Relaxed structures from a DFT study of these cases:
- bis(cyclopentadienyl)dimethylhafnium adsorbed on a full inhibitor layer of acetic acid (bound by AcOH + NH2* → C2H3O2* + NH3; 4.3 per nm²) on amorphous Si3N4 with 4.3 NH2 and 4.3 NH per nm²
- the reaction N-H* + HfCp2Me2 → N-Hf(C5H5)2Me* + CH4 (HfCp2Me2 = bis(cyclopentadienyl)dimethylhafnium) at a full inhibitor layer of acetic acid (bound by AcOH + NH2* → C2H3O2* + NH3; 4.3 per nm²) on amorphous Si3N4 with 4.3 NH2 and 4.3 NH per nm²
- the reaction [C2H3O2]* + HfCp2Me2 → Me* + [C2H3O2]Hf(C5H5)2Me (HfCp2Me2 = bis(cyclopentadienyl)dimethylhafnium) at a full inhibitor layer of acetic acid (bound by AcOH + NH2* → C2H3O2* + NH3; 4.3 per nm²) on amorphous Si3N4 with 4.3 NH2 and 4.3 NH per nm²
- bis(cyclopentadienyl)dimethylhafnium adsorbed on a full inhibitor layer of acetic acid (bound by AcOH + NH2* → C2H3O2* + NH3; 4.3 per nm²), less one molecule per cell, on amorphous Si3N4 with 4.3 NH2 and 4.3 NH per nm²
- the reaction N-H* + HfCp2Me2 → N-Hf(C5H5)2Me* + CH4 (HfCp2Me2 = bis(cyclopentadienyl)dimethylhafnium) at a full inhibitor layer of acetic acid (bound by AcOH + NH2* → C2H3O2* + NH3; 4.3 per nm²), less one molecule per cell, on amorphous Si3N4 with 4.3 NH2 and 4.3 NH per nm²
- the reaction [C2H3O2]* + HfCp2Me2 → Me* + [C2H3O2]Hf(C5H5)2Me (HfCp2Me2 = bis(cyclopentadienyl)dimethylhafnium) at a full inhibitor layer of acetic acid (bound by AcOH + NH2* → C2H3O2* + NH3; 4.3 per nm²), less one molecule per cell, on amorphous Si3N4 with 4.3 NH2 and 4.3 NH per nm²

They can include metastable forms and reference structures, such as a clean host or a free molecule. Learned potentials proposed many of the starting structures, and made any amorphous part.

A slab (C21H45HfN41O10Si31), relaxed in r2SCAN+rVV10 with the first 39 atoms held:
149
Lattice="10.7284 0 0 0.5929 10.8538 0 0 0 27.5" pbc="T T F"
H 2.188 4.547 6
H 5.754 2.33 6.18
H 10.494 4.261 6.169
H 3.997 7.335 6.398
H 6.981 8.052 6.417
H 3.483 2.948 6.589
H 6.258 10.457 6.727
H 5.228 4.859 6.786
Si 1.007 4.577 6.898
H 1.956 8.568 7.009
H 10.335 1.802 7.178
N 3.734 6.919 7.282
Si 5.192 1.868 7.478
N 3.711 2.662 7.536
N 8.811 6.255 7.483
H 2.967 10.382 7.474
N 5.474 0.144 7.553
H 8.732 0.884 7.605
H 11.187 8.916 7.608
N 0.959 6.191 7.706
Si 7.428 7.49 7.714
N 8.138 0.096 7.828
Si 4.791 5.75 7.882
Si 2.231 7.385 7.867
N 10.335 8.554 8.019
N 1.193 3.546 8.275
Si 10.277 6.88 8.401
N 3.258 10.443 8.433
Si 10.619 2.415 8.501
N 6.178 6.616 8.522
Si 6.697 0.455 8.707
N 6.376 2.136 8.839
Si 2.889 3.427 8.774
Si 9.291 9.658 8.783
Si 8.696 4.95 8.914
N 7.897 8.588 8.904
N 9.094 3.269 8.985
N 3.942 4.813 9.137
N 2.371 7.853 9.543
Si 2.256 0.792 9.615
N 0.537 1.145 9.578
Si 3.472 9.262 9.641
Si 7.489 3.037 9.839
N 9.797 5.977 9.792
N 7.269 4.747 9.885
N 3.084 2.259 9.981
N 4.965 8.626 10.016
Si 6.617 8.923 10.015
Si 6.415 6.205 10.219
N 7.103 10.526 10.334
N 9.655 10.512 10.299
Si 3.939 5.084 10.822
N 3.405 10.562 10.811
Si 10.528 0.242 10.908
Si 1.976 7.084 11.126
N 6.994 7.616 11.111
N 2.321 5.339 11.289
N 5.009 6.28 11.258
N 7.768 2.49 11.476
Si 10.052 5.759 11.454
Si 8.438 10.265 11.479
Si 3.678 2.425 11.588
N 4.675 3.768 11.589
N 0.964 9.663 11.631
Si 4.723 7.95 11.657
N 10.536 4.106 11.765
N 0.406 7.044 11.804
N 4.738 1.232 12.174
Si 9.433 2.78 12.242
N 3.039 8.008 12.171
N 10.457 1.361 12.285
Si 1.451 4.209 12.3
N 8.99 8.809 12.315
Si 4.339 10.69 12.279
Si 6.444 1.661 12.487
N 2.226 2.667 12.531
H 5.114 4.045 12.459
N 8.708 5.989 12.48
Si 7.954 7.483 12.495
Si 10.655 8.564 12.506
N 5.195 9.266 12.692
N 7.28 0.233 12.83
Si 2.093 9.352 12.922
Si 1.264 1.386 13.21
H 6.059 9.413 13.195
H 8.558 5.348 13.252
N 2.904 10.84 13.319
H 7.787 0.199 13.707
O 9.135 3.332 13.787
H 3.914 5.54 13.755
O 6.291 2.615 13.866
O 1.426 4.787 13.864
O 7.131 7.69 13.936
N 0.814 8.824 13.987
H 4.19 3.87 14.264
C 3.756 4.825 14.562
O 6.889 5.585 14.676
O 0.771 1.741 14.751
C 6.749 6.775 14.85
C 8.932 2.681 14.946
C 2.306 4.607 14.866
H 2.929 7.037 14.942
O 8.538 1.54 14.97
C 5.957 1.984 15.034
O 5.618 0.827 15.066
H 3.324 2.037 15.054
H 10.974 5.947 15.148
H 9.419 6.738 15.302
H 3.454 9.601 15.28
H 8.448 9.68 15.439
H 4.269 5.147 15.464
C 10.384 6.579 15.799
H 5.056 7.553 15.799
C 2.894 1.587 15.944
C 2.815 7.561 15.874
H 3.221 0.551 15.96
C 1.409 1.67 15.959
H 6.451 3.843 15.997
O 1.915 4.296 15.963
C 6.109 7.396 16.037
C 3.056 8.942 16.036
C 9.229 3.521 16.131
H 10.274 3.827 16.091
H 8.631 4.43 16.079
Hf 0.576 8.574 16.103
C 6.046 2.866 16.237
H 6.527 8.374 16.263
C 9.039 9.577 16.338
H 9.645 0.6 16.399
H 5.053 2.981 16.668
H 10.181 6.025 16.716
H 3.254 2.076 16.844
C 9.977 10.516 16.842
H 6.161 6.727 16.893
O 0.764 1.677 16.971
H 6.661 2.35 16.974
H 9.04 2.966 17.044
C 2.305 7.056 17.094
H 8.423 7.597 17.162
C 9.006 8.496 17.247
H 2.016 6.038 17.288
C 2.68 9.304 17.346
H 2.724 10.295 17.77
C 2.224 8.136 17.998
C 10.497 10.019 18.05
C 9.907 8.761 18.295
H 11.23 10.522 18.659
H 1.859 8.083 19.011
H 10.108 8.103 19.127

A slab (C22H49HfN41O10Si31), relaxed in r2SCAN+rVV10 with the first 39 atoms held:
154
Lattice="10.7284 0 0 0.5929 10.8538 0 0 0 27.5" pbc="T T F"
H 2.188 4.547 6
H 5.754 2.33 6.18
H 10.494 4.261 6.169
H 3.997 7.335 6.398
H 6.981 8.052 6.417
H 3.483 2.948 6.589
H 6.258 10.457 6.727
H 5.228 4.859 6.786
Si 1.007 4.577 6.898
H 1.956 8.568 7.009
H 10.335 1.802 7.178
N 3.734 6.919 7.282
Si 5.192 1.868 7.478
N 3.711 2.662 7.536
N 8.811 6.255 7.483
H 2.967 10.382 7.474
N 5.474 0.144 7.553
H 8.732 0.884 7.605
H 11.187 8.916 7.608
N 0.959 6.191 7.706
Si 7.428 7.49 7.714
N 8.138 0.096 7.828
Si 4.791 5.75 7.882
Si 2.231 7.385 7.867
N 10.335 8.554 8.019
N 1.193 3.546 8.275
Si 10.277 6.88 8.401
N 3.258 10.443 8.433
Si 10.619 2.415 8.501
N 6.178 6.616 8.522
Si 6.697 0.455 8.707
N 6.376 2.136 8.839
Si 2.889 3.427 8.774
Si 9.291 9.658 8.783
Si 8.696 4.95 8.914
N 7.897 8.588 8.904
N 9.094 3.269 8.985
N 3.942 4.813 9.137
N 2.371 7.853 9.543
Si 2.266 0.799 9.614
N 0.547 1.146 9.562
Si 3.476 9.263 9.637
Si 7.49 3.038 9.835
N 9.812 5.948 9.786
N 7.268 4.743 9.878
N 3.083 2.27 9.999
N 4.974 8.645 10.023
Si 6.63 8.925 10.029
Si 6.415 6.2 10.215
N 7.108 10.534 10.335
N 9.651 10.543 10.301
Si 3.921 5.089 10.829
N 3.419 10.565 10.805
Si 10.536 0.266 10.899
Si 1.956 7.073 11.108
N 7.016 7.599 11.083
N 4.999 6.288 11.229
N 2.286 5.334 11.278
N 7.762 2.492 11.481
Si 10.016 5.755 11.456
Si 8.437 10.327 11.492
Si 3.659 2.457 11.62
N 4.651 3.802 11.647
Si 4.703 7.939 11.634
N 0.963 9.674 11.601
N 11.102 7.053 11.761
N 10.482 4.106 11.873
N 3.032 7.995 12.141
N 4.745 1.258 12.178
N 10.492 1.361 12.268
Si 9.42 2.735 12.282
Si 1.431 4.231 12.334
N 8.961 8.859 12.325
Si 4.376 10.7 12.254
Si 10.636 8.575 12.438
Si 6.445 1.711 12.501
N 8.672 6.009 12.455
Si 7.937 7.512 12.482
N 2.224 2.713 12.579
H 4.898 4.123 12.58
N 5.277 9.274 12.61
Si 2.139 9.366 12.836
N 7.396 0.367 12.872
Si 1.284 1.399 13.268
H 8.628 5.465 13.323
N 2.949 10.827 13.304
H 5.522 9.138 13.583
H 7.893 10.697 13.73
O 6.208 2.698 13.857
O 9.045 2.798 13.915
O 1.273 4.944 13.867
O 7.028 7.541 13.909
N 0.858 8.836 13.872
O 3.44 5.4 14.255
C 2.278 5.43 14.6
H 0.893 8.212 14.663
O 8.28 4.697 14.846
C 8.576 3.525 14.921
C 0.928 1.76 15.048
C 5.633 2.145 14.951
O 5.549 0.946 15.103
C 7.683 7.437 15.084
H 0.535 2.764 15.205
O 8.889 7.494 15.157
H 0.228 1.026 15.453
H 4.164 3.536 15.501
H 1.874 1.666 15.59
H 2.895 9.767 15.706
C 5.108 3.162 15.907
C 1.801 5.968 15.918
H 0.759 6.281 15.866
H 5.834 6.787 15.941
H 8.05 1.767 16.032
H 5.775 4.021 15.966
C 8.48 2.754 16.199
H 2.445 6.782 16.247
C 6.757 7.277 16.248
H 4.492 10.326 16.25
H 9.855 9.29 16.379
C 3.619 9.738 16.522
H 9.488 2.596 16.587
H 6.511 8.27 16.636
H 9.428 0.165 16.674
H 1.87 5.16 16.654
H 3.894 8.692 16.679
H 4.932 2.705 16.878
H 7.906 3.319 16.929
H 7.257 6.713 17.031
C 9.672 10.08 17.111
H 8.585 10.166 17.228
H 9.78 7.158 17.377
C 2.98 10.278 17.771
O 1.887 9.606 18.123
O 2.831 0.366 18.394
H 0.36 1.805 18.401
C 10 7.363 18.415
H 1.429 6.878 18.606
H 8.425 1.437 18.674
Hf 10.813 9.697 18.997
C 0.512 7.212 19.062
C 10.583 1.316 19.221
H 8.047 8.138 19.164
C 9.191 1.11 19.358
C 9.08 7.889 19.36
C 0.497 0.718 20.329
C 11.103 7.662 20.399
C 8.973 0.362 20.535
H 1.565 0.677 20.47
C 9.754 8.051 20.586
H 8.014 0.039 20.91
C 10.236 0.121 21.137
H 1.152 7.675 21.149
H 9.326 8.43 21.501
H 11.004 10.431 22.053

A slab (C9H33N41O8Si31), relaxed in r2SCAN+rVV10 with the first 39 atoms held:
122
Lattice="10.7284 0 0 0.5929 10.8538 0 0 0 27.5" pbc="T T F"
H 2.188 4.547 6
H 5.754 2.33 6.18
H 10.494 4.261 6.169
H 3.997 7.335 6.398
H 6.981 8.052 6.417
H 3.483 2.948 6.589
H 6.258 10.457 6.727
H 5.228 4.859 6.786
Si 1.007 4.577 6.898
H 1.956 8.568 7.009
H 10.335 1.802 7.178
N 3.734 6.919 7.282
Si 5.192 1.868 7.478
N 3.711 2.662 7.536
N 8.811 6.255 7.483
H 2.967 10.382 7.474
N 5.474 0.144 7.553
H 8.732 0.884 7.605
H 11.187 8.916 7.608
N 0.959 6.191 7.706
Si 7.428 7.49 7.714
N 8.138 0.096 7.828
Si 4.791 5.75 7.882
Si 2.231 7.385 7.867
N 10.335 8.554 8.019
N 1.193 3.546 8.275
Si 10.277 6.88 8.401
N 3.258 10.443 8.433
Si 10.619 2.415 8.501
N 6.178 6.616 8.522
Si 6.697 0.455 8.707
N 6.376 2.136 8.839
Si 2.889 3.427 8.774
Si 9.291 9.658 8.783
Si 8.696 4.95 8.914
N 7.897 8.588 8.904
N 9.094 3.269 8.985
N 3.942 4.813 9.137
N 2.371 7.853 9.543
Si 2.267 0.8 9.613
N 0.548 1.144 9.558
Si 3.478 9.263 9.637
Si 7.491 3.037 9.832
N 9.807 5.951 9.789
N 7.268 4.742 9.88
N 3.083 2.27 9.999
N 4.975 8.644 10.025
Si 6.633 8.921 10.032
Si 6.415 6.199 10.215
N 7.107 10.533 10.335
N 9.652 10.543 10.301
Si 3.92 5.091 10.828
N 3.421 10.567 10.804
Si 10.539 0.264 10.894
Si 1.955 7.075 11.109
N 7.026 7.591 11.082
N 4.999 6.29 11.23
N 2.286 5.336 11.278
N 7.768 2.484 11.473
Si 10.012 5.757 11.461
Si 8.436 10.331 11.492
Si 3.661 2.459 11.62
N 4.654 3.803 11.641
Si 4.697 7.939 11.635
N 0.967 9.673 11.597
N 11.101 7.055 11.76
N 10.482 4.108 11.869
N 3.029 7.995 12.146
N 4.745 1.261 12.185
N 10.497 1.361 12.26
Si 9.424 2.735 12.272
Si 1.431 4.232 12.331
N 8.958 8.863 12.322
Si 4.376 10.702 12.255
Si 10.633 8.579 12.433
Si 6.447 1.717 12.497
N 8.678 6.011 12.481
Si 7.935 7.513 12.491
N 2.225 2.715 12.578
H 4.917 4.122 12.57
N 5.279 9.275 12.606
Si 2.136 9.368 12.844
N 7.393 0.371 12.875
Si 1.286 1.398 13.263
N 2.952 10.825 13.309
H 8.67 5.488 13.362
H 5.512 9.134 13.58
H 7.861 10.685 13.719
O 6.229 2.734 13.833
O 9.043 2.791 13.899
O 1.267 4.945 13.865
O 7.024 7.557 13.91
N 0.848 8.844 13.869
O 3.434 5.396 14.242
C 2.273 5.435 14.591
H 0.869 8.232 14.67
C 8.635 3.49 14.949
O 8.399 4.679 14.937
C 0.919 1.763 15.039
C 5.67 2.222 14.954
O 5.56 1.032 15.142
C 7.654 7.557 15.108
H 0.545 2.774 15.194
O 8.853 7.65 15.213
H 0.205 1.043 15.441
H 4.283 3.707 15.491
H 1.862 1.651 15.58
C 5.206 3.284 15.894
H 5.922 4.104 15.936
C 1.808 5.989 15.906
H 0.776 6.335 15.855
H 8.221 1.636 15.959
H 5.943 6.688 16.029
C 8.534 2.653 16.191
H 2.482 6.777 16.236
C 6.684 7.459 16.242
H 6.15 8.409 16.334
H 9.526 2.597 16.642
H 1.847 5.182 16.643
H 5.023 2.857 16.876
H 7.862 3.123 16.903
H 7.213 7.252 17.168

A molecule (C13H16HfO2), relaxed in r2SCAN+rVV10:
32
C13H16HfO2
C 2.722 1.822 -2.26
C 2.119 1.364 -0.959
O 1.004 0.675 -1.111
O 2.611 1.599 0.129
H 2.948 0.956 -2.883
H 3.626 2.396 -2.076
H 1.998 2.426 -2.809
Hf -0.352 -0.228 0.075
C -2.497 1.071 0.31
C -2.203 0.523 1.58
C -1.019 1.14 2.056
C -0.579 2.058 1.078
C -1.491 2.011 -0.002
H -3.332 0.802 -0.317
H -2.788 -0.22 2.099
H -0.536 0.944 3
H 0.328 2.641 1.124
H -1.408 2.566 -0.924
C 0.966 -1.35 1.856
C -0.256 -2.067 1.759
C -0.286 -2.706 0.502
C 0.918 -2.394 -0.175
C 1.694 -1.571 0.667
H 1.297 -0.755 2.692
H -1.024 -2.114 2.515
H -1.089 -3.312 0.114
H 1.179 -2.703 -1.175
H 2.648 -1.126 0.43
C -1.635 -1.014 -1.588
H -2.546 -1.531 -1.271
H -1.068 -1.718 -2.206
H -1.947 -0.186 -2.232

A molecule (C13H16HfO2), relaxed in r2SCAN+rVV10:
32
C13H16HfO2
C 2.379 2.01 -2.338
C 1.471 1.245 -1.431
O 1.66 1.206 -0.182
O 0.483 0.602 -1.902
H 3.098 2.592 -1.768
H 1.789 2.658 -2.985
H 2.906 1.307 -2.985
Hf -0.188 -0.137 0.101
C -2.346 1.083 0.518
C -2.064 0.333 1.681
C -0.907 0.887 2.288
C -0.468 1.956 1.489
C -1.346 2.07 0.381
H -3.164 0.909 -0.16
H -2.64 -0.502 2.048
H -0.437 0.54 3.195
H 0.418 2.548 1.656
H -1.265 2.784 -0.424
C 1.319 -1.385 1.633
C 0.077 -2.07 1.659
C -0.136 -2.636 0.386
C 0.983 -2.322 -0.425
C 1.884 -1.57 0.35
H 1.767 -0.838 2.449
H -0.593 -2.137 2.502
H -1.002 -3.197 0.075
H 1.102 -2.583 -1.465
H 2.817 -1.148 0.012
C -1.71 -0.953 -1.377
H -2.562 -1.477 -0.932
H -1.221 -1.645 -2.07
H -2.105 -0.13 -1.981

A slab (C20H48HfN42O8Si31), relaxed in r2SCAN+rVV10 with the first 39 atoms held:
150
Lattice="10.7284 0 0 0.5929 10.8538 0 0 0 27.5" pbc="T T F"
H 2.188 4.547 6
H 5.754 2.33 6.18
H 10.494 4.261 6.169
H 3.997 7.335 6.398
H 6.981 8.052 6.417
H 3.483 2.948 6.589
H 6.258 10.457 6.727
H 5.228 4.859 6.786
Si 1.007 4.577 6.898
H 1.956 8.568 7.009
H 10.335 1.802 7.178
N 3.734 6.919 7.282
Si 5.192 1.868 7.478
N 3.711 2.662 7.536
N 8.811 6.255 7.483
H 2.967 10.382 7.474
N 5.474 0.144 7.553
H 8.732 0.884 7.605
H 11.187 8.916 7.608
N 0.959 6.191 7.706
Si 7.428 7.49 7.714
N 8.138 0.096 7.828
Si 4.791 5.75 7.882
Si 2.231 7.385 7.867
N 10.335 8.554 8.019
N 1.193 3.546 8.275
Si 10.277 6.88 8.401
N 3.258 10.443 8.433
Si 10.619 2.415 8.501
N 6.178 6.616 8.522
Si 6.697 0.455 8.707
N 6.376 2.136 8.839
Si 2.889 3.427 8.774
Si 9.291 9.658 8.783
Si 8.696 4.95 8.914
N 7.897 8.588 8.904
N 9.094 3.269 8.985
N 3.942 4.813 9.137
N 2.371 7.853 9.543
Si 2.257 0.795 9.614
N 0.537 1.136 9.56
Si 3.48 9.262 9.637
Si 7.496 3.032 9.832
N 9.804 5.957 9.784
N 7.27 4.74 9.883
N 3.078 2.264 9.995
N 4.977 8.645 10.033
Si 6.638 8.919 10.037
Si 6.422 6.198 10.213
N 7.105 10.531 10.347
N 9.642 10.508 10.318
Si 3.933 5.092 10.827
N 3.408 10.563 10.813
Si 10.518 0.261 10.896
Si 1.96 7.074 11.107
N 7.042 7.587 11.082
N 5.009 6.291 11.235
N 2.305 5.345 11.278
N 7.77 2.455 11.449
Si 10.032 5.746 11.448
Si 8.425 10.32 11.52
Si 3.668 2.453 11.609
N 4.659 3.795 11.628
Si 4.7 7.94 11.641
N 0.953 9.681 11.624
N 11.103 7.056 11.746
N 10.53 4.109 11.811
N 4.741 1.259 12.191
N 3.03 7.994 12.151
N 10.478 1.362 12.259
Si 9.415 2.78 12.305
Si 1.447 4.233 12.314
Si 4.369 10.706 12.262
Si 10.63 8.564 12.441
N 8.947 8.845 12.384
Si 6.448 1.727 12.481
N 8.706 5.992 12.49
Si 7.932 7.478 12.504
N 2.225 2.699 12.564
H 4.919 4.103 12.562
N 5.266 9.281 12.615
N 7.388 0.38 12.895
Si 2.129 9.359 12.853
Si 1.268 1.391 13.183
H 8.601 5.302 13.234
N 2.926 10.838 13.322
H 5.54 9.147 13.58
O 6.286 2.802 13.765
H 7.879 10.73 13.766
N 9.012 3.304 13.887
O 1.336 4.92 13.867
O 6.932 7.49 13.864
N 0.855 8.796 13.882
O 3.542 5.141 14.217
H 9.821 3.562 14.442
H 8.43 2.708 14.458
C 2.396 5.292 14.594
H 0.937 8.118 14.625
O 0.71 1.803 14.688
C 5.884 2.367 14.983
C 7.371 7.228 15.113
O 5.588 1.215 15.194
H 3.263 2.511 15.152
H 9.499 0.632 15.437
O 8.538 7.04 15.368
H 5.104 4.211 15.654
H 5.412 6.658 15.736
C 1.264 2.362 15.791
H 2.908 1.003 15.948
C 2.028 5.906 15.908
H 2.377 6.942 15.926
C 2.713 2.075 15.989
C 5.856 3.485 15.975
H 6.822 3.995 15.972
H 8.587 9.346 16.006
H 1.379 10.267 16.028
H 0.958 5.866 16.091
C 6.253 7.247 16.107
C 8.772 0.565 16.232
H 5.906 8.279 16.217
O 0.579 3.037 16.515
C 8.554 10.292 16.526
H 10.601 8.112 16.588
H 2.549 5.381 16.709
H 3.062 2.499 16.926
H 5.634 3.103 16.966
C 1.282 9.803 16.998
H 6.599 6.881 17.07
C 8.457 1.581 17.164
H 8.943 2.543 17.228
C 0.493 8.655 17.285
C 7.739 10.617 17.632
C 7.459 1.079 18.031
H 7.029 9.964 18.116
C 1.898 10.215 18.202
H 1.94 0.224 18.33
Hf 10.129 10.55 18.444
C 0.639 8.361 18.66
H 7.042 1.598 18.882
H 0.136 2.17 18.987
H 10.876 7.56 19.191
C 1.494 9.33 19.226
C 10.302 1.455 19.596
H 8.538 8.634 19.884
H 9.464 2.005 20.039
C 9.044 9.571 20.144
H 1.761 9.406 20.269
H 0.231 1.136 20.412
H 8.276 10.246 20.538
H 9.736 9.34 20.961

A slab (C20H48HfN42O8Si31), relaxed in r2SCAN+rVV10 with the first 39 atoms held:
150
Lattice="10.7284 0 0 0.5929 10.8538 0 0 0 27.5" pbc="T T F"
H 2.188 4.547 6
H 5.754 2.33 6.18
H 10.494 4.261 6.169
H 3.997 7.335 6.398
H 6.981 8.052 6.417
H 3.483 2.948 6.589
H 6.258 10.457 6.727
H 5.228 4.859 6.786
Si 1.007 4.577 6.898
H 1.956 8.568 7.009
H 10.335 1.802 7.178
N 3.734 6.919 7.282
Si 5.192 1.868 7.478
N 3.711 2.662 7.536
N 8.811 6.255 7.483
H 2.967 10.382 7.474
N 5.474 0.144 7.553
H 8.732 0.884 7.605
H 11.187 8.916 7.608
N 0.959 6.191 7.706
Si 7.428 7.49 7.714
N 8.138 0.096 7.828
Si 4.791 5.75 7.882
Si 2.231 7.385 7.867
N 10.335 8.554 8.019
N 1.193 3.546 8.275
Si 10.277 6.88 8.401
N 3.258 10.443 8.433
Si 10.619 2.415 8.501
N 6.178 6.616 8.522
Si 6.697 0.455 8.707
N 6.376 2.136 8.839
Si 2.889 3.427 8.774
Si 9.291 9.658 8.783
Si 8.696 4.95 8.914
N 7.897 8.588 8.904
N 9.094 3.269 8.985
N 3.942 4.813 9.137
N 2.371 7.853 9.543
Si 2.257 0.795 9.615
N 0.536 1.136 9.56
Si 3.48 9.262 9.637
Si 7.496 3.032 9.833
N 9.804 5.956 9.784
N 7.27 4.74 9.883
N 3.076 2.265 9.996
N 4.977 8.645 10.033
Si 6.638 8.919 10.036
Si 6.422 6.198 10.213
N 7.104 10.531 10.346
N 9.641 10.508 10.318
Si 3.934 5.092 10.827
N 3.407 10.562 10.813
Si 10.517 0.263 10.897
Si 1.961 7.072 11.105
N 7.043 7.587 11.081
N 5.009 6.291 11.234
N 2.307 5.344 11.279
Si 10.033 5.746 11.448
N 7.77 2.458 11.451
Si 8.424 10.318 11.52
Si 3.667 2.454 11.61
N 4.66 3.795 11.629
Si 4.699 7.94 11.641
N 0.951 9.682 11.622
N 11.103 7.057 11.742
N 10.533 4.111 11.816
N 3.029 7.994 12.149
N 4.741 1.259 12.188
N 10.477 1.363 12.261
Si 9.416 2.782 12.309
Si 1.45 4.236 12.32
Si 4.368 10.707 12.262
Si 10.63 8.563 12.437
N 8.946 8.844 12.385
Si 6.447 1.727 12.48
N 8.709 5.993 12.493
Si 7.93 7.476 12.504
N 2.227 2.7 12.571
H 4.912 4.103 12.565
N 5.266 9.282 12.614
Si 2.128 9.359 12.848
N 7.387 0.379 12.893
Si 1.267 1.392 13.187
H 8.604 5.303 13.237
N 2.925 10.837 13.322
H 5.546 9.152 13.576
O 6.285 2.792 13.773
H 7.877 10.728 13.764
N 9.01 3.308 13.889
O 1.349 4.931 13.87
O 6.918 7.484 13.854
N 0.856 8.789 13.878
O 3.56 5.103 14.222
H 9.819 3.561 14.447
H 8.421 2.716 14.456
C 2.416 5.269 14.604
H 0.948 8.097 14.606
O 0.706 1.806 14.69
C 5.88 2.338 14.983
C 7.315 7.176 15.107
O 5.579 1.183 15.172
H 3.296 2.385 15.265
H 9.493 0.459 15.369
O 8.469 6.957 15.391
H 5.089 4.163 15.686
H 5.347 6.581 15.669
C 1.265 2.344 15.801
C 2.066 5.86 15.933
H 2.813 0.876 15.983
C 5.845 3.436 15.995
H 6.807 3.953 16.006
H 2.459 6.879 15.987
H 8.468 9.286 16.028
H 1.411 10.137 16.041
C 2.679 1.955 16.058
H 0.996 5.859 16.112
C 6.166 7.184 16.065
C 8.778 0.46 16.179
H 5.798 8.21 16.16
O 0.61 3.086 16.486
H 10.498 8.054 16.488
C 8.501 10.246 16.519
H 2.56 5.285 16.718
H 3.007 2.328 17.024
H 5.621 3.033 16.978
H 6.485 6.824 17.04
C 1.261 9.647 16.992
C 8.542 1.518 17.086
H 9.083 2.452 17.115
C 11.129 8.537 17.218
C 7.724 10.651 17.627
C 7.531 1.102 17.984
H 6.983 10.056 18.138
C 1.868 9.979 18.225
Hf 10.119 10.46 18.405
H 2.553 10.795 18.397
C 0.49 8.19 18.584
H 7.161 1.669 18.826
H 0.29 2.005 18.892
H 10.668 7.401 19.073
C 1.384 9.087 19.206
C 10.398 1.346 19.509
H 9.599 1.968 19.926
H 8.43 8.66 19.869
C 8.999 9.561 20.124
H 0.292 1 20.343
H 1.628 9.111 20.257
H 8.284 10.284 20.53
H 9.686 9.282 20.93
